Relaxed structures: CaRhGe3

In CaRhGe3, every Ge atom was replaced by Si, Ga or Sn. Each began in the structure of CaRhGe3, and the atoms and the lattice relaxed within its symmetry.

CaRhGe3 (I4mm), relaxed in LDA (GPAW):
{"group": "I4mm", "cell": {"a": 4.319, "c": 9.932}, "sites": [["Ca", "2a", 0, 0, 0.0027], ["Ge", "2a", 0, 0, 0.4161], ["Ge", "4b", 0, 0.5, 0.2587], ["Rh", "2a", 0, 0, 0.6517]]}

CaRhGe3 (I4mm), relaxed in BEEF-vdW (VASP):
{"group": "I4mm", "cell": {"a": 4.449, "c": 10.211}, "sites": [["Ca", "2a", 0, 0, 0.0048], ["Ge", "2a", 0, 0, 0.4148], ["Ge", "4b", 0, 0.5, 0.2588], ["Rh", "2a", 0, 0, 0.6509]]}

CaRhSi3 (I4mm), relaxed in PBEsol (our DFT code):
{"group": "I4mm", "cell": {"a": 4.133, "c": 9.887}, "sites": [["Ca", "2a", 0, 0, 0.0026], ["Rh", "2a", 0, 0, 0.6493], ["Si", "2a", 0, 0, 0.4124], ["Si", "4b", 0, 0.5, 0.2618]]}

CaRhSi3 (I4mm), relaxed in LDA (GPAW):
{"group": "I4mm", "cell": {"a": 4.113, "c": 9.824}, "sites": [["Ca", "2a", 0, 0, 0.0022], ["Rh", "2a", 0, 0, 0.6492], ["Si", "2a", 0, 0, 0.4126], ["Si", "4b", 0, 0.5, 0.262]]}

CaRhSi3 (I4mm), relaxed in BEEF-vdW (VASP):
{"group": "I4mm", "cell": {"a": 4.18, "c": 9.987}, "sites": [["Ca", "2a", 0, 0, 0.0038], ["Rh", "2a", 0, 0, 0.6486], ["Si", "2a", 0, 0, 0.4091], ["Si", "4b", 0, 0.5, 0.2632]]}

CaRhGa3 (I4mm), relaxed in LDA (GPAW):
{"group": "I4mm", "cell": {"a": 4.158, "c": 10.584}, "sites": [["Ca", "2a", 0, 0, 0.0126], ["Ga", "2a", 0, 0, 0.4152], ["Ga", "4b", 0, 0.5, 0.26], ["Rh", "2a", 0, 0, 0.6402]]}

CaRhGa3 (I4mm), relaxed in BEEF-vdW (VASP):
{"group": "I4mm", "cell": {"a": 4.291, "c": 10.914}, "sites": [["Ca", "2a", 0, 0, 0.0139], ["Ga", "2a", 0, 0, 0.4145], ["Ga", "4b", 0, 0.5, 0.26], ["Rh", "2a", 0, 0, 0.6397]]}

CaRhSn3 (I4mm), relaxed in PBEsol (our DFT code):
{"group": "I4mm", "cell": {"a": 4.73, "c": 10.952}, "sites": [["Ca", "2a", 0, 0, 0.0021], ["Rh", "2a", 0, 0, 0.6552], ["Sn", "2a", 0, 0, 0.4267], ["Sn", "4b", 0, 0.5, 0.252]]}

CaRhSn3 (I4mm), relaxed in LDA (GPAW):
{"group": "I4mm", "cell": {"a": 4.681, "c": 10.858}, "sites": [["Ca", "2a", 0, 0, 0.0011], ["Rh", "2a", 0, 0, 0.6552], ["Sn", "2a", 0, 0, 0.4267], ["Sn", "4b", 0, 0.5, 0.2525]]}

CaRhSn3 (I4mm), relaxed in BEEF-vdW (VASP):
{"group": "I4mm", "cell": {"a": 4.837, "c": 11.211}, "sites": [["Ca", "2a", 0, 0, 0.0032], ["Rh", "2a", 0, 0, 0.6544], ["Sn", "2a", 0, 0, 0.4266], ["Sn", "4b", 0, 0.5, 0.2519]]}

CaRhSi3 (I4mm), held on the lattice of CaRhGe3, relaxed in r2SCAN (our DFT code):
{"group": "I4mm", "cell": {"a": 4.383, "c": 10.049}, "sites": [["Ca", "2a", 0, 0, 0.0028], ["Rh", "2a", 0, 0, 0.6541], ["Si", "2a", 0, 0, 0.4125], ["Si", "4b", 0, 0.5, 0.2593]]}

CaRhSi3 (I4mm), held on the lattice of CaRhGe3, relaxed in PBEsol (our DFT code):
{"group": "I4mm", "cell": {"a": 4.356, "c": 10.018}, "sites": [["Ca", "2a", 0, 0, 0.0028], ["Rh", "2a", 0, 0, 0.6536], ["Si", "2a", 0, 0, 0.4131], ["Si", "4b", 0, 0.5, 0.2593]]}

CaRhSi3 (I4mm), held on the lattice of CaRhGe3, relaxed in LDA (GPAW):
{"group": "I4mm", "cell": {"a": 4.319, "c": 9.933}, "sites": [["Ca", "2a", 0, 0, 0.0023], ["Rh", "2a", 0, 0, 0.6534], ["Si", "2a", 0, 0, 0.4133], ["Si", "4b", 0, 0.5, 0.2595]]}

CaRhSi3 (I4mm), held on the lattice of CaRhGe3, relaxed in BEEF-vdW (VASP):
{"group": "I4mm", "cell": {"a": 4.449, "c": 10.211}, "sites": [["Ca", "2a", 0, 0, 0.0036], ["Rh", "2a", 0, 0, 0.6538], ["Si", "2a", 0, 0, 0.409], ["Si", "4b", 0, 0.5, 0.2608]]}
